Relaxed point defects in CaTa2O6 (P-31m)

Each is one defect in a periodic cell, named by the atoms that it adds and removes. Nearby atoms may have rearranged, and its site needn't be the most stable one. Unless it was free, the lattice is the bulk crystal's, which may come from another functional.

O in place of one Ca atom (Ca7O49Ta16, charge -2), loosely relaxed in r2SCAN:
72
Lattice="0 0 -9.9189 -5.2769 -9.1398 0 -10.5537 0 0" pbc="T T T"
Ca -13.19 -4.57 -9.916
Ca -7.913 -4.566 -9.912
Ca -5.309 -0.011 -9.891
O -11.49 -7.435 -8.489
O -6.322 -7.353 -8.539
O -14.134 -6.221 -8.483
O -8.907 -6.242 -8.492
O -11.239 -4.588 -8.502
O -5.965 -4.57 -8.501
O -8.85 -2.916 -8.478
O -3.624 -2.898 -8.491
O -1.069 -1.791 -8.539
O -6.228 -1.706 -8.486
O -8.42 -0.015 -8.544
O -3.445 -0.009 -8.414
Ta -13.181 -7.637 -7.501
Ta -7.907 -7.615 -7.495
Ta -10.56 -3.02 -7.523
Ta -5.289 -6.13 -7.428
Ta -5.273 -3.067 -7.417
Ta -7.906 -1.5 -7.39
Ta -2.626 -1.538 -7.394
Ta -10.549 -6.076 -7.326
O -7.191 -9.138 -6.381
O -14.871 -7.517 -6.41
O -9.61 -1.632 -6.408
O -12.495 -9.133 -6.301
O -9.553 -7.416 -6.301
O -12.22 -6.266 -6.33
O -6.931 -6.278 -6.327
O -4.6 -4.598 -6.335
O -9.869 -4.536 -6.336
O -12.2 -2.88 -6.324
O -6.936 -2.882 -6.327
O -4.288 -1.736 -6.301
Ca -7.883 -4.613 -4.951
Ca -13.173 -4.543 -4.958
Ca -5.306 -9.131 -4.948
Ca -5.242 0.001 -4.932
O -11.515 -7.457 -3.564
O -6.244 -7.349 -3.614
O -14.142 -6.258 -3.626
O -11.202 -4.611 -3.596
O -5.924 -4.543 -3.59
O -8.849 -2.886 -3.624
O -11.519 -1.782 -3.626
O -6.243 -1.679 -3.564
O -8.834 -6.302 -3.516
O -3.549 -2.837 -3.522
O -8.659 -0.007 -3.514
O -3.273 -0.006 -3.49
Ta -10.505 -3.053 -2.571
Ta -13.209 -7.611 -2.5
Ta -10.545 -6.11 -2.455
Ta -5.244 -6.094 -2.487
Ta -5.263 -3.028 -2.519
Ta -7.878 -7.623 -2.42
Ta -7.923 -1.521 -2.42
Ta -2.592 -1.532 -2.373
O -1.238 -0.009 -1.794
O -12.453 -9.135 -1.433
O -9.599 -7.441 -1.379
O -14.761 -7.308 -1.399
O -12.203 -6.246 -1.408
O -6.91 -6.248 -1.389
O -9.841 -4.592 -1.425
O -4.564 -4.541 -1.425
O -12.179 -2.904 -1.404
O -6.912 -2.896 -1.404
O -9.5 -1.844 -1.404
O -4.319 -1.713 -1.383
O -7.72 -9.131 -0.93

O in place of one Ca atom (Ca7O49Ta16, charge -4), loosely relaxed in r2SCAN:
72
Lattice="0 0 -9.9189 -5.2769 -9.1398 0 -10.5537 0 0" pbc="T T T"
Ca -13.184 -4.588 -9.871
Ca -7.913 -4.567 -9.878
Ca -5.266 -0.021 -9.869
O -5.639 -8.497 -9.616
O -6.161 -7.604 -8.633
O -11.635 -1.918 -8.605
O -8.35 -0.025 -8.606
O -11.479 -7.46 -8.517
O -14.117 -6.22 -8.509
O -8.849 -6.237 -8.491
O -11.216 -4.634 -8.514
O -6.001 -4.596 -8.491
O -8.852 -2.947 -8.486
O -3.631 -2.927 -8.516
O -6.211 -1.747 -8.515
O -3.388 -0.022 -8.502
Ta -13.237 -7.596 -7.541
Ta -10.589 -3.065 -7.483
Ta -7.881 -1.501 -7.478
Ta -2.635 -1.476 -7.539
Ta -7.747 -7.524 -7.437
Ta -10.505 -6.166 -7.353
Ta -5.443 -6.191 -7.433
Ta -5.239 -3.125 -7.352
O -14.883 -7.555 -6.432
O -12.215 -6.3 -6.356
O -9.593 -1.662 -6.438
O -4.271 -1.71 -6.357
O -1.851 -0.027 -6.428
O -9.578 -7.47 -6.314
O -9.886 -4.585 -6.328
O -4.567 -4.583 -6.318
O -12.188 -2.871 -6.326
O -6.917 -2.875 -6.326
O -7.247 -0.021 -6.327
O -6.962 -6.221 -6.107
Ca -13.169 -4.572 -5.039
Ca -7.947 -4.521 -4.962
Ca -10.533 -0.038 -5.016
Ca -5.285 -0.016 -5.037
O -8.6 -9.137 -3.637
O -11.514 -7.422 -3.607
O -8.865 -6.27 -3.571
O -3.617 -6.259 -3.641
O -5.971 -4.595 -3.572
O -11.208 -4.545 -3.588
O -3.647 -2.879 -3.61
O -8.923 -2.826 -3.596
O -6.291 -1.701 -3.586
O -13.94 -9.124 -3.506
O -6.192 -7.556 -3.461
O -0.959 -1.631 -3.507
Ta -13.185 -7.579 -2.499
Ta -10.527 -6.081 -2.543
Ta -5.252 -6.118 -2.454
Ta -5.302 -3.06 -2.545
Ta -2.672 -1.514 -2.501
Ta -7.904 -7.654 -2.448
Ta -10.553 -3.017 -2.44
Ta -7.942 -1.504 -2.438
O -12.421 -9.12 -1.468
O -1.722 -2.946 -1.471
O -9.601 -7.44 -1.419
O -14.7 -7.249 -1.382
O -12.177 -6.222 -1.441
O -6.965 -6.215 -1.441
O -9.842 -4.573 -1.425
O -4.588 -4.542 -1.423
O -6.949 -2.9 -1.425
O -9.515 -1.799 -1.36
O -4.352 -1.706 -1.442
O -2.197 -0.038 -1.381

O in place of one Ca atom (Ca7O49Ta16, charge +1, atomic moments summing to 0.9 μB), loosely relaxed in r2SCAN:
72
Lattice="0 0 -9.9189 -5.2769 -9.1398 0 -10.5537 0 0" pbc="T T T"
Ca -5.312 -0.01 -9.89
O -14.096 -8.763 -9.161
O -11.266 -4.585 -8.551
O -3.632 -2.907 -8.552
O -1.076 -1.774 -8.588
O -8.686 -9.134 -8.492
O -11.57 -7.4 -8.51
O -6.346 -7.319 -8.527
O -8.902 -6.228 -8.532
O -3.657 -6.136 -8.484
O -6.025 -4.547 -8.483
O -8.891 -2.893 -8.522
O -6.314 -1.717 -8.475
Ta -7.919 -7.638 -7.476
Ta -10.489 -6.064 -7.457
Ta -5.203 -3.066 -7.481
Ta -10.63 -3.024 -7.531
Ta -2.623 -1.501 -7.467
Ta -13.194 -7.389 -7.421
Ta -5.375 -6.081 -7.398
Ta -7.902 -1.746 -7.303
O -12.715 -9.124 -6.655
O -4.349 -7.459 -6.402
O -9.605 -7.437 -6.37
O -9.911 -4.552 -6.381
O -1.685 -2.873 -6.366
O -9.654 -1.656 -6.427
O -4.308 -1.701 -6.382
O -1.927 -0.001 -6.405
O -6.981 -6.287 -6.294
O -12.263 -6.201 -6.323
O -4.621 -4.544 -6.33
O -6.97 -2.937 -6.256
Ca -5.16 -0.045 -4.96
Ca -0.006 -0.008 -4.954
Ca -8.019 -4.663 -4.929
Ca -2.635 -4.509 -4.91
O -11.463 -7.517 -3.607
O -11.192 -4.616 -3.567
O -6.002 -4.631 -3.57
O -8.901 -2.898 -3.624
O -3.624 -2.885 -3.55
O -6.239 -1.731 -3.582
O -8.6 -0.03 -3.557
O -8.856 -6.341 -3.525
O -11.514 -1.683 -3.52
O -3.286 -0.036 -3.546
O -6.202 -7.555 -3.44
O -14.189 -6.364 -3.377
Ta -13.011 -7.701 -2.553
Ta -10.467 -6.071 -2.45
Ta -5.37 -6.037 -2.507
Ta -10.547 -3.045 -2.479
Ta -5.253 -3.011 -2.464
Ta -7.946 -1.594 -2.492
Ta -7.899 -7.706 -2.368
Ta -2.613 -1.544 -2.428
O -9.58 -7.486 -1.354
O -12.156 -6.316 -1.431
O -6.931 -6.275 -1.361
O -9.82 -4.596 -1.396
O -4.601 -4.594 -1.408
O -12.229 -2.978 -1.44
O -6.933 -2.922 -1.423
O -9.516 -1.821 -1.399
O -4.325 -1.716 -1.37
O -7.178 -0.056 -1.434
O -2.062 -0.072 -1.311
O -14.686 -7.499 -1.079
O -15.055 -8.486 -0.104
Ca -13.185 -4.613 -0.054
Ca -7.893 -4.558 -0.005

O in place of one Ca atom (Ca7O49Ta16, charge -1, atomic moments summing to 0.9 μB), loosely relaxed in r2SCAN:
72
Lattice="0 0 -9.9189 -5.2769 -9.1398 0 -10.5537 0 0" pbc="T T T"
Ca -10.578 -9.135 -9.883
Ca -7.922 -4.582 -9.885
Ca -2.631 -4.548 -9.864
O -13.728 -9.131 -8.561
O -11.499 -7.425 -8.497
O -6.316 -7.341 -8.541
O -8.91 -6.249 -8.495
O -3.585 -6.201 -8.473
O -11.231 -4.594 -8.503
O -5.976 -4.559 -8.501
O -8.855 -2.918 -8.494
O -3.632 -2.884 -8.504
O -1.053 -1.789 -8.55
O -6.233 -1.698 -8.516
O -3.399 -0.006 -8.461
Ta -13.186 -7.627 -7.482
Ta -7.902 -7.608 -7.481
Ta -10.562 -3.025 -7.502
Ta -7.918 -1.491 -7.463
Ta -5.289 -6.113 -7.445
Ta -5.277 -3.054 -7.408
Ta -2.623 -1.536 -7.433
Ta -10.545 -6.084 -7.341
O -14.872 -7.498 -6.405
O -9.599 -1.643 -6.418
O -1.922 0.001 -6.39
O -12.507 -9.13 -6.329
O -9.559 -7.441 -6.313
O -12.215 -6.27 -6.328
O -6.931 -6.287 -6.316
O -4.613 -4.577 -6.333
O -9.867 -4.541 -6.337
O -12.204 -2.88 -6.339
O -6.927 -2.838 -6.342
O -4.287 -1.714 -6.319
Ca -2.64 -4.562 -4.978
Ca -7.858 -4.526 -5.023
Ca -5.273 -0.011 -4.964
Ca -0.02 -0.021 -4.984
O -14.169 -6.272 -3.583
O -8.9 -6.2 -3.626
O -11.253 -4.622 -3.562
O -5.912 -4.568 -3.565
O -8.848 -2.897 -3.594
O -11.514 -1.784 -3.61
O -8.446 -9.127 -3.462
O -11.539 -7.469 -3.537
O -6.211 -7.461 -3.524
O -3.545 -2.846 -3.519
O -6.245 -1.688 -3.55
O -8.676 -0.038 -3.504
Ta -7.955 -7.434 -2.632
Ta -10.504 -3.067 -2.572
Ta -13.241 -7.662 -2.522
Ta -5.279 -3.036 -2.532
Ta -10.658 -6.093 -2.392
Ta -5.222 -6.089 -2.387
Ta -2.597 -1.576 -2.385
Ta -7.924 -1.544 -2.378
O -9.57 -7.453 -1.456
O -1.051 -0.204 -1.533
O -14.766 -7.343 -1.362
O -12.248 -6.255 -1.372
O -6.965 -6.218 -1.436
O -9.851 -4.608 -1.418
O -4.562 -4.54 -1.394
O -12.188 -2.917 -1.397
O -6.905 -2.912 -1.393
O -9.518 -1.849 -1.391
O -4.297 -1.693 -1.4
O -7.179 -0.008 -1.425
O -7.533 -9.057 -0.973

O in place of one Ca atom (Ca7O49Ta16, charge -3, atomic moments summing to 0.8 μB), loosely relaxed in r2SCAN:
72
Lattice="0 0 -9.9189 -5.2769 -9.1398 0 -10.5537 0 0" pbc="T T T"
O -8.43 -0.01 -8.551
O -11.5 -7.434 -8.492
O -6.329 -7.349 -8.535
O -14.14 -6.219 -8.483
O -8.909 -6.243 -8.498
O -11.246 -4.584 -8.504
O -5.97 -4.57 -8.502
O -8.859 -2.919 -8.482
O -3.628 -2.897 -8.498
O -1.068 -1.794 -8.538
O -6.231 -1.707 -8.49
O -3.47 -0.006 -8.398
Ta -13.191 -7.636 -7.487
Ta -7.912 -7.612 -7.476
Ta -10.568 -3.022 -7.502
Ta -5.293 -6.125 -7.438
Ta -5.276 -3.068 -7.408
Ta -7.914 -1.505 -7.417
Ta -2.632 -1.534 -7.414
Ta -10.554 -6.075 -7.349
O -7.176 -9.139 -6.398
O -14.879 -7.515 -6.412
O -9.611 -1.633 -6.411
O -12.508 -9.136 -6.311
O -9.562 -7.408 -6.307
O -12.224 -6.265 -6.336
O -6.937 -6.271 -6.323
O -4.6 -4.596 -6.337
O -9.873 -4.54 -6.34
O -12.208 -2.879 -6.323
O -6.943 -2.882 -6.335
O -4.291 -1.74 -6.307
Ca -5.296 -9.138 -4.922
Ca -7.899 -4.609 -4.908
Ca -2.622 -4.54 -4.914
Ca -5.265 -0.001 -4.937
O -11.518 -7.452 -3.588
O -6.222 -7.407 -3.582
O -14.145 -6.257 -3.616
O -11.188 -4.603 -3.599
O -5.916 -4.545 -3.596
O -8.865 -2.887 -3.61
O -11.5 -1.734 -3.589
O -6.246 -1.691 -3.588
O -3.309 -0.006 -3.638
O -8.822 -6.301 -3.517
O -3.541 -2.85 -3.516
O -8.656 -0.003 -3.514
Ta -13.201 -7.595 -2.484
Ta -10.488 -6.123 -2.518
Ta -5.283 -6.098 -2.463
Ta -10.561 -3.047 -2.496
Ta -5.217 -3.021 -2.546
Ta -7.866 -7.75 -2.391
Ta -7.927 -1.545 -2.448
Ta -2.595 -1.4 -2.379
O -1.167 -0.01 -1.668
O -9.604 -7.501 -1.41
O -14.751 -7.283 -1.38
O -12.174 -6.26 -1.418
O -6.923 -6.214 -1.41
O -9.844 -4.613 -1.418
O -4.57 -4.528 -1.418
O -12.195 -2.931 -1.416
O -6.896 -2.884 -1.413
O -9.486 -1.859 -1.381
O -4.329 -1.649 -1.414
O -7.178 0 -1.443
O -7.635 -9.134 -0.793
Ca -13.18 -4.582 -0.045
Ca -7.904 -4.558 -0.039
Ca -5.328 -0.007 -0.001

O in place of one Ca atom (Ca7O49Ta16, charge -5, atomic moments summing to 0.8 μB), loosely relaxed in r2SCAN:
72
Lattice="0 0 -9.9189 -5.2769 -9.1398 0 -10.5537 0 0" pbc="T T T"
Ca -5.291 -0.015 -9.914
O -5.605 -8.575 -9.509
O -6.15 -7.609 -8.616
O -11.636 -1.938 -8.641
O -8.336 -0.023 -8.589
O -11.488 -7.465 -8.507
O -14.109 -6.206 -8.453
O -8.857 -6.232 -8.501
O -11.228 -4.644 -8.519
O -5.999 -4.595 -8.493
O -8.841 -2.953 -8.495
O -3.627 -2.937 -8.527
O -6.206 -1.744 -8.515
O -3.394 -0.015 -8.529
Ta -2.629 -1.469 -7.579
Ta -13.243 -7.601 -7.508
Ta -7.757 -7.511 -7.45
Ta -10.584 -3.072 -7.51
Ta -7.875 -1.506 -7.471
Ta -10.517 -6.17 -7.356
Ta -5.444 -6.18 -7.424
Ta -5.229 -3.119 -7.359
O -9.595 -1.665 -6.455
O -1.852 -0.027 -6.46
O -14.896 -7.57 -6.415
O -4.258 -1.701 -6.378
O -9.58 -7.476 -6.324
O -12.21 -6.3 -6.341
O -9.886 -4.583 -6.342
O -4.567 -4.574 -6.316
O -6.913 -2.881 -6.33
O -12.172 -2.843 -6.348
O -7.244 -0.031 -6.308
O -6.965 -6.233 -6.105
Ca -13.141 -4.508 -5.041
Ca -10.568 -0.077 -5.008
Ca -5.271 -0.023 -4.999
Ca -7.954 -4.528 -4.932
O -3.533 -6.101 -3.654
O -8.585 -9.138 -3.638
O -11.512 -7.461 -3.604
O -8.856 -6.283 -3.575
O -11.189 -4.556 -3.612
O -6.009 -4.595 -3.569
O -3.664 -2.86 -3.633
O -8.93 -2.822 -3.598
O -6.31 -1.697 -3.594
O -13.997 -9.122 -3.495
O -6.174 -7.588 -3.459
O -0.971 -1.655 -3.513
Ta -10.571 -6.121 -2.578
Ta -5.314 -3.101 -2.562
Ta -13.297 -7.551 -2.51
Ta -5.175 -6.185 -2.487
Ta -2.687 -1.508 -2.499
Ta -7.892 -7.623 -2.42
Ta -10.543 -3.036 -2.427
Ta -7.932 -1.484 -2.427
O -12.446 -9.123 -1.467
O -12.162 -6.201 -1.453
O -1.73 -2.96 -1.478
O -4.364 -1.697 -1.455
O -9.6 -7.446 -1.418
O -6.956 -6.235 -1.431
O -9.837 -4.585 -1.438
O -4.578 -4.514 -1.436
O -6.954 -2.892 -1.42
O -9.524 -1.806 -1.353
O -2.192 -0.041 -1.375
O -14.625 -7.097 -1.185
Ca -13.217 -4.64 -0.005
Ca -7.906 -4.578 -0.002

O in place of one Ta atom (Ca8O49Ta15, charge +1, atomic moments summing to 1.7 μB), loosely relaxed in r2SCAN:
72
Lattice="0 0 -9.9189 -5.2769 -9.1398 0 -10.5537 0 0" pbc="T T T"
Ca -10.435 -0.041 -9.913
O -6.052 -4.427 -8.799
O -3.546 -2.836 -8.7
O -8.863 -2.776 -8.566
O -6.228 -1.56 -8.617
O -11.697 -7.297 -8.498
O -8.95 -6.323 -8.498
O -11.247 -4.51 -8.529
O -11.477 -1.638 -8.459
O -3.432 -0.069 -8.545
O -6.291 -7.394 -8.364
O -13.886 -9.014 -8.34
O -3.543 -5.64 -7.925
Ta -5.328 -3.085 -7.865
Ta -10.677 -6.039 -7.491
Ta -8.219 -7.799 -7.433
O -5.921 -6.445 -7.442
Ta -10.464 -3.004 -7.441
Ta -2.646 -1.667 -7.396
Ta -7.858 -1.489 -7.439
Ta -13.255 -7.635 -7.018
O -4.007 -4.824 -6.971
O -6.903 -6.34 -6.486
O -6.836 -2.943 -6.537
O -9.787 -4.552 -6.425
O -12.163 -2.926 -6.357
O -4.25 -1.939 -6.386
O -2.045 -0.039 -6.367
O -9.691 -7.512 -6.329
O -9.474 -1.717 -6.319
O -7.101 -0.041 -6.273
O -12.143 -6.218 -6.192
O -14.763 -7.598 -6.063
Ca -7.885 -4.451 -4.968
Ca -2.621 -4.506 -4.88
Ca -5.175 -0.194 -4.923
Ca -0.08 -0.062 -4.919
O -11.492 -7.531 -3.567
O -6.222 -7.427 -3.568
O -8.84 -6.237 -3.591
O -11.241 -4.582 -3.588
O -5.916 -4.561 -3.585
O -8.919 -2.889 -3.561
O -6.293 -1.731 -3.57
O -8.631 -0.018 -3.557
O -8.546 -9.125 -3.546
O -14.126 -6.236 -3.546
O -3.628 -2.829 -3.526
O -1.019 -1.728 -3.549
Ta -10.537 -6.117 -2.559
Ta -13.185 -7.632 -2.523
Ta -7.872 -7.595 -2.482
Ta -5.25 -6.081 -2.482
Ta -10.573 -3.061 -2.481
Ta -7.931 -1.536 -2.481
Ta -5.285 -3.036 -2.442
Ta -2.647 -1.497 -2.409
O -7.18 -9.109 -1.375
O -14.823 -7.422 -1.381
O -9.535 -7.411 -1.421
O -12.179 -6.299 -1.44
O -6.902 -6.248 -1.395
O -9.921 -4.595 -1.415
O -4.548 -4.549 -1.419
O -6.965 -2.903 -1.406
O -1.671 -2.874 -1.375
O -9.597 -1.715 -1.4
O -4.348 -1.621 -1.4
O -7.281 -0.019 -1.395
Ca -13.125 -4.587 -0.086
Ca -10.66 -8.963 -0.047
Ca -8.007 -4.61 -0.043

O in place of one Ta atom (Ca8O49Ta15, charge +3, atomic moments summing to 1.7 μB), loosely relaxed in r2SCAN:
72
Lattice="0 0 -9.9189 -5.2769 -9.1398 0 -10.5537 0 0" pbc="T T T"
O -3.583 -2.864 -8.683
O -6.325 -1.564 -8.687
O -5.98 -4.504 -8.642
O -8.925 -2.86 -8.562
O -3.466 -0.072 -8.56
O -8.959 -6.309 -8.471
O -11.315 -4.552 -8.519
O -0.969 -1.677 -8.488
O -13.88 -9.075 -8.358
O -6.273 -7.362 -8.361
O -11.762 -7.344 -8.448
Ta -5.387 -2.948 -7.859
O -3.542 -5.516 -7.807
Ta -10.681 -6.037 -7.465
Ta -7.988 -1.575 -7.46
Ta -8.265 -7.816 -7.436
O -5.883 -6.474 -7.439
Ta -10.552 -3.043 -7.437
Ta -2.653 -1.656 -7.437
Ta -13.158 -7.773 -7.023
O -3.988 -4.811 -6.89
O -6.85 -6.343 -6.525
O -6.879 -2.924 -6.537
O -9.865 -4.578 -6.394
O -12.236 -2.941 -6.364
O -4.318 -1.912 -6.444
O -2.034 -0.029 -6.402
O -14.828 -7.535 -6.26
O -9.731 -7.547 -6.333
O -9.562 -1.738 -6.331
O -12.19 -6.25 -6.199
O -7.15 -0.134 -6.207
Ca -7.895 -4.426 -4.899
Ca -5.176 -0.185 -4.857
Ca -0.058 -0.03 -4.896
Ca -13.084 -4.492 -4.757
O -13.884 -9.136 -3.568
O -8.515 -9.112 -3.567
O -11.467 -7.509 -3.564
O -6.211 -7.404 -3.59
O -14.113 -6.238 -3.57
O -8.818 -6.23 -3.589
O -11.179 -4.573 -3.578
O -5.902 -4.549 -3.586
O -8.904 -2.858 -3.57
O -11.545 -1.728 -3.559
O -6.277 -1.733 -3.576
O -3.613 -2.817 -3.542
Ta -13.162 -7.617 -2.515
Ta -7.852 -7.59 -2.482
Ta -10.502 -6.111 -2.543
Ta -5.23 -6.069 -2.5
Ta -10.535 -3.045 -2.459
Ta -7.91 -1.52 -2.493
Ta -5.265 -3.026 -2.438
Ta -2.623 -1.487 -2.436
O -7.162 -9.107 -1.382
O -14.796 -7.403 -1.385
O -9.502 -7.402 -1.404
O -12.153 -6.288 -1.427
O -6.866 -6.262 -1.385
O -9.887 -4.58 -1.399
O -4.547 -4.545 -1.408
O -6.942 -2.888 -1.401
O -1.644 -2.849 -1.379
O -9.56 -1.706 -1.388
O -4.322 -1.614 -1.404
O -7.266 -0.004 -1.399
Ca -13.099 -4.537 -0.191
Ca -10.654 -8.969 -0.112
Ca -7.938 -4.62 -0.069
Ca -10.426 -0.045 -0.068

O in place of one Ta atom (Ca8O49Ta15, charge -1), loosely relaxed in r2SCAN:
72
Lattice="0 0 -9.9189 -5.2769 -9.1398 0 -10.5537 0 0" pbc="T T T"
Ca -15.788 -9.103 -9.905
Ca -7.901 -4.636 -9.903
Ca -2.707 -4.559 -9.905
Ca -5.28 -0.009 -9.848
O -8.49 -9.039 -8.617
O -11.681 -7.41 -8.619
O -6.193 -7.1 -8.625
O -3.939 -6.407 -8.638
O -5.699 -4.773 -8.625
O -6.223 -1.854 -8.619
O -8.939 -6.225 -8.509
O -11.325 -4.542 -8.538
O -8.885 -2.971 -8.536
O -3.558 -2.868 -8.515
O -11.464 -1.643 -8.538
O -8.62 -0.068 -8.515
O -5.287 -6.117 -8.084
Ta -10.692 -6.136 -7.618
Ta -7.818 -1.623 -7.616
Ta -2.614 -1.397 -7.616
Ta -10.56 -3.047 -7.332
Ta -13.38 -7.724 -7.213
Ta -7.922 -7.412 -7.202
Ta -5.099 -3.169 -7.212
O -7.203 -9.052 -6.402
O -9.692 -7.478 -6.419
O -12.316 -6.289 -6.402
O -10.008 -4.618 -6.351
O -6.872 -2.953 -6.398
O -9.477 -1.788 -6.35
O -4.271 -1.589 -6.43
O -7.158 -0.087 -6.428
O -1.639 -2.747 -6.348
O -14.854 -7.713 -6.21
O -7.168 -6.144 -6.203
O -4.372 -4.448 -6.207
Ca -13.056 -4.545 -4.971
Ca -8.015 -4.471 -4.971
Ca -10.6 -0.14 -4.971
Ca -5.284 -0.012 -4.99
O -11.528 -7.453 -3.553
O -6.258 -7.499 -3.575
O -14.135 -6.244 -3.576
O -6.006 -4.556 -3.573
O -6.259 -1.693 -3.551
O -3.331 -0.011 -3.552
O -8.896 -6.272 -3.546
O -11.205 -4.558 -3.506
O -8.931 -2.861 -3.506
O -3.624 -2.881 -3.548
O -11.538 -1.739 -3.507
O -8.597 -0.005 -3.549
Ta -5.281 -6.1 -2.629
Ta -10.557 -6.111 -2.493
Ta -7.91 -1.523 -2.494
Ta -2.654 -1.524 -2.495
Ta -13.204 -7.619 -2.445
Ta -7.913 -7.616 -2.443
Ta -5.278 -3.064 -2.443
Ta -10.557 -3.053 -2.343
O -4.327 -7.455 -1.454
O -12.503 -9.139 -1.39
O -9.58 -7.464 -1.388
O -6.927 -6.252 -1.448
O -12.231 -6.247 -1.404
O -9.849 -4.595 -1.356
O -4.587 -4.598 -1.45
O -6.954 -2.904 -1.402
O -1.694 -2.895 -1.355
O -9.575 -1.667 -1.355
O -4.312 -1.696 -1.389
O -1.936 -0.006 -1.403

O in place of one Ta atom (Ca8O49Ta15, charge -3), loosely relaxed in r2SCAN:
72
Lattice="0 0 -9.9189 -5.2769 -9.1398 0 -10.5537 0 0" pbc="T T T"
Ca -13.158 -4.558 -9.857
Ca -8.036 -4.606 -9.861
Ca -5.312 -9.117 -9.828
Ca -5.233 -0.054 -9.812
O -6.446 -7.193 -8.725
O -13.78 -6.278 -8.655
O -8.526 -9.101 -8.561
O -5.485 -6.04 -8.555
O -6.253 -1.812 -8.593
O -11.422 -7.573 -8.499
O -6.133 -4.68 -8.539
O -11.231 -4.594 -8.502
O -8.916 -2.92 -8.52
O -3.62 -2.919 -8.522
O -11.525 -1.707 -8.533
O -8.647 -0.045 -8.542
O -8.89 -6.202 -8.423
Ta -10.63 -6.199 -7.499
Ta -7.818 -1.517 -7.533
Ta -2.681 -1.467 -7.543
Ta -13.416 -7.551 -7.403
Ta -5.203 -3.277 -7.297
Ta -10.537 -3.07 -7.347
Ta -7.82 -7.428 -7.2
O -7.182 -9.118 -6.386
O -6.912 -2.934 -6.371
O -1.668 -2.824 -6.352
O -4.328 -1.651 -6.435
O -7.153 -0.081 -6.438
O -14.856 -7.653 -6.307
O -9.599 -7.49 -6.338
O -12.213 -6.332 -6.313
O -9.939 -4.585 -6.296
O -9.52 -1.744 -6.341
O -4.438 -4.461 -6.21
O -7.102 -6.219 -6.111
Ca -5.324 -0.017 -5.066
Ca -13.109 -4.603 -5.031
Ca -7.966 -4.494 -5.001
Ca -10.531 -0.034 -5.035
O -8.618 -9.129 -3.565
O -8.891 -6.26 -3.552
O -3.626 -2.889 -3.554
O -11.53 -1.704 -3.557
O -13.867 -9.132 -3.531
O -11.539 -7.471 -3.542
O -6.245 -7.487 -3.539
O -14.142 -6.253 -3.53
O -11.235 -4.556 -3.54
O -5.982 -4.557 -3.548
O -8.912 -2.865 -3.525
O -6.254 -1.693 -3.542
Ta -5.281 -6.091 -2.567
Ta -2.651 -1.519 -2.563
Ta -10.561 -6.111 -2.549
Ta -7.912 -1.514 -2.507
Ta -13.204 -7.613 -2.379
Ta -7.908 -7.612 -2.424
Ta -5.284 -3.058 -2.406
Ta -10.566 -3.037 -2.395
O -4.335 -7.466 -1.407
O -9.582 -7.443 -1.398
O -12.206 -6.25 -1.404
O -6.955 -6.22 -1.444
O -9.889 -4.577 -1.395
O -4.586 -4.583 -1.41
O -6.959 -2.895 -1.398
O -1.68 -2.856 -1.398
O -9.589 -1.663 -1.382
O -4.295 -1.687 -1.406
O -7.217 -0.008 -1.376
O -1.952 -0.005 -1.412

O in place of one Ta atom (Ca8O49Ta15, charge -5), loosely relaxed in r2SCAN:
72
Lattice="0 0 -9.9189 -5.2769 -9.1398 0 -10.5537 0 0" pbc="T T T"
Ca -10.496 -9.126 -9.751
Ca -5.318 -9.124 -9.795
Ca -7.836 -4.619 -9.775
Ca -2.682 -4.552 -9.778
O -6.63 -7.206 -9.134
O -5.978 -4.407 -8.665
O -13.99 -6.217 -8.593
O -8.554 -9.132 -8.524
O -11.508 -7.5 -8.509
O -8.926 -6.216 -8.528
O -11.242 -4.569 -8.521
O -8.877 -2.882 -8.53
O -3.572 -2.878 -8.479
O -11.526 -1.703 -8.517
O -6.21 -1.628 -8.528
O -8.628 0.001 -8.5
O -5.793 -7.812 -8.033
Ta -10.58 -6.203 -7.471
Ta -7.773 -1.461 -7.464
Ta -13.468 -7.481 -7.395
Ta -7.683 -7.428 -7.414
Ta -5.232 -3.342 -7.403
Ta -10.524 -3.041 -7.444
Ta -2.711 -1.44 -7.391
O -9.56 -7.488 -6.417
O -6.921 -2.903 -6.37
O -4.317 -1.611 -6.367
O -7.145 -0.028 -6.375
O -7.268 -9.103 -6.28
O -12.211 -6.276 -6.335
O -7.179 -6.125 -6.278
O -9.929 -4.578 -6.336
O -1.62 -2.806 -6.318
O -9.519 -1.735 -6.341
O -4.44 -4.438 -6.194
O -14.711 -7.616 -6.077
Ca -10.539 -9.102 -5.111
Ca -13.123 -4.567 -5.078
Ca -7.974 -4.476 -5.07
Ca -10.553 -0.059 -5.082
O -8.618 -9.129 -3.565
O -6.246 -7.471 -3.577
O -8.917 -6.265 -3.578
O -5.979 -4.522 -3.573
O -3.61 -2.87 -3.552
O -13.888 -9.127 -3.512
O -11.542 -7.454 -3.534
O -14.119 -6.217 -3.536
O -11.235 -4.546 -3.518
O -8.903 -2.861 -3.514
O -11.508 -1.697 -3.533
O -6.245 -1.661 -3.539
Ta -5.276 -6.068 -2.622
Ta -2.633 -1.506 -2.555
Ta -7.911 -7.591 -2.454
Ta -10.563 -6.096 -2.525
Ta -7.901 -1.506 -2.507
Ta -13.211 -7.604 -2.391
Ta -10.546 -3.043 -2.359
Ta -5.265 -3.032 -2.416
O -6.971 -6.167 -1.53
O -4.574 -4.572 -1.451
O -12.494 -9.129 -1.377
O -7.218 -9.124 -1.444
O -9.572 -7.443 -1.407
O -4.347 -7.437 -1.44
O -12.21 -6.244 -1.392
O -9.85 -4.579 -1.387
O -6.937 -2.871 -1.402
O -1.673 -2.858 -1.387
O -9.569 -1.668 -1.369
O -4.286 -1.669 -1.403
